Relaxed surfaces of MnPt4 (I4/m)

Miller indices refer to the conventional cell with roughly a = 6.2 Å, c = 3.9 Å. A slab's termination, or an adsorbate's site, needn't be the most stable one. Unless it was free, the lattice is the bulk crystal's, which may come from another functional.

A (121) slab (8 Mn and 32 Pt atoms), relaxed in RPBE:
40
Lattice="7.4374 0 0 -3.2026 9.1769 0 0 0 21.1858" pbc="T T F"
Pt 2.133 2.458 7.138
Pt 0.532 7.046 7.138
Pt 4.278 0.591 7.152
Pt -0.513 1.479 7.174
Mn 4.79 3.355 7.16
Pt 0.071 4.277 7.19
Pt 2.676 5.18 7.152
Pt -2.114 6.068 7.174
Mn 3.189 7.943 7.16
Pt -1.531 8.866 7.19
Pt 3.709 2.109 9.421
Pt 6.356 3.072 9.444
Mn 1.603 3.959 9.433
Pt 2.108 6.697 9.421
Pt 4.755 7.66 9.444
Mn 0.002 8.548 9.433
Pt 5.86 0.292 9.474
Pt 1.08 1.233 9.481
Pt 4.259 4.881 9.474
Pt -0.521 5.822 9.481
Pt 2.677 0.905 11.741
Pt 0.516 2.743 11.705
Pt 3.173 3.685 11.712
Pt 1.076 5.493 11.741
Pt -1.085 7.332 11.705
Pt 1.572 8.273 11.712
Mn 7.431 0.017 11.752
Pt 5.324 1.868 11.765
Mn 5.829 4.606 11.752
Pt 3.723 6.456 11.765
Mn 4.243 0.622 14.025
Pt 6.9 1.519 14.048
Pt 2.109 2.498 14.011
Pt 4.756 3.385 14.034
Pt -0.076 4.288 13.996
Mn 2.642 5.21 14.025
Pt 5.299 6.107 14.048
Pt 0.507 7.086 14.011
Pt 3.154 7.974 14.034
Pt -1.677 8.876 13.996

A (121) slab with H added as an adsorbate (1 H, 8 Mn and 32 Pt atoms), relaxed in RPBE with the first 20 atoms held:
41
Lattice="7.4374 0 0 -3.2026 9.1769 0 0 0 21.1858" pbc="T T F"
Pt 4.278 0.591 5.902
Pt -0.513 1.479 5.924
Pt 2.133 2.458 5.888
Mn 4.79 3.355 5.91
Pt 0.071 4.277 5.94
Pt 2.676 5.18 5.902
Pt -2.114 6.068 5.924
Pt 0.532 7.046 5.888
Mn 3.189 7.943 5.91
Pt -1.531 8.866 5.94
Pt 5.86 0.292 8.224
Pt 1.08 1.233 8.231
Pt 3.709 2.109 8.171
Pt 6.356 3.072 8.194
Mn 1.603 3.959 8.183
Pt 4.259 4.881 8.224
Pt -0.521 5.822 8.231
Pt 2.108 6.697 8.171
Pt 4.755 7.66 8.194
Mn 0.002 8.548 8.183
Mn 7.428 0.006 10.506
Pt 2.672 0.898 10.49
Pt 5.316 1.851 10.509
Pt 0.512 2.739 10.452
Pt 3.168 3.686 10.462
Mn 5.826 4.596 10.498
Pt 1.068 5.5 10.506
Pt 3.721 6.453 10.514
Pt -1.072 7.312 10.47
Pt 1.564 8.264 10.461
Pt -0.081 4.269 12.739
Pt -1.686 8.864 12.736
Mn 4.24 0.612 12.775
Pt 6.898 1.515 12.791
Pt 2.107 2.489 12.758
Pt 4.75 3.37 12.78
Mn 2.645 5.197 12.783
Pt 5.282 6.095 12.79
Pt 0.508 7.049 12.849
Pt 3.157 7.979 12.784
H 0.627 7.174 14.406

A (121) slab with H added as an adsorbate (1 H, 8 Mn and 32 Pt atoms, net moment 0.1 μB), relaxed in RPBE with the first 20 atoms held:
41
Lattice="7.4374 0 0 -3.2026 9.1769 0 0 0 21.1858" pbc="T T F"
Pt 4.278 0.591 5.902
Pt -0.513 1.479 5.924
Pt 2.133 2.458 5.888
Mn 4.79 3.355 5.91
Pt 0.071 4.277 5.94
Pt 2.676 5.18 5.902
Pt -2.114 6.068 5.924
Pt 0.532 7.046 5.888
Mn 3.189 7.943 5.91
Pt -1.531 8.866 5.94
Pt 5.86 0.292 8.224
Pt 1.08 1.233 8.231
Pt 3.709 2.109 8.171
Pt 6.356 3.072 8.194
Mn 1.603 3.959 8.183
Pt 4.259 4.881 8.224
Pt -0.521 5.822 8.231
Pt 2.108 6.697 8.171
Pt 4.755 7.66 8.194
Mn 0.002 8.548 8.183
Pt 0.518 2.748 10.449
Mn -0.007 0.023 10.498
Pt 2.677 0.903 10.486
Pt 5.318 1.88 10.524
Pt 3.177 3.688 10.459
Mn -1.609 4.61 10.519
Pt 1.078 5.499 10.485
Pt 3.724 6.462 10.515
Pt -1.09 7.324 10.469
Pt 1.571 8.279 10.458
Pt -0.027 4.297 12.749
Pt -1.67 8.886 12.744
Mn 4.248 0.636 12.773
Pt -0.529 1.533 12.789
Pt 2.106 2.489 12.75
Pt 4.763 3.387 12.822
Mn 2.623 5.227 12.753
Pt 0.521 7.105 12.757
Pt 3.154 7.998 12.78
Pt -2.119 6.152 12.864
H 4.721 4.81 13.873
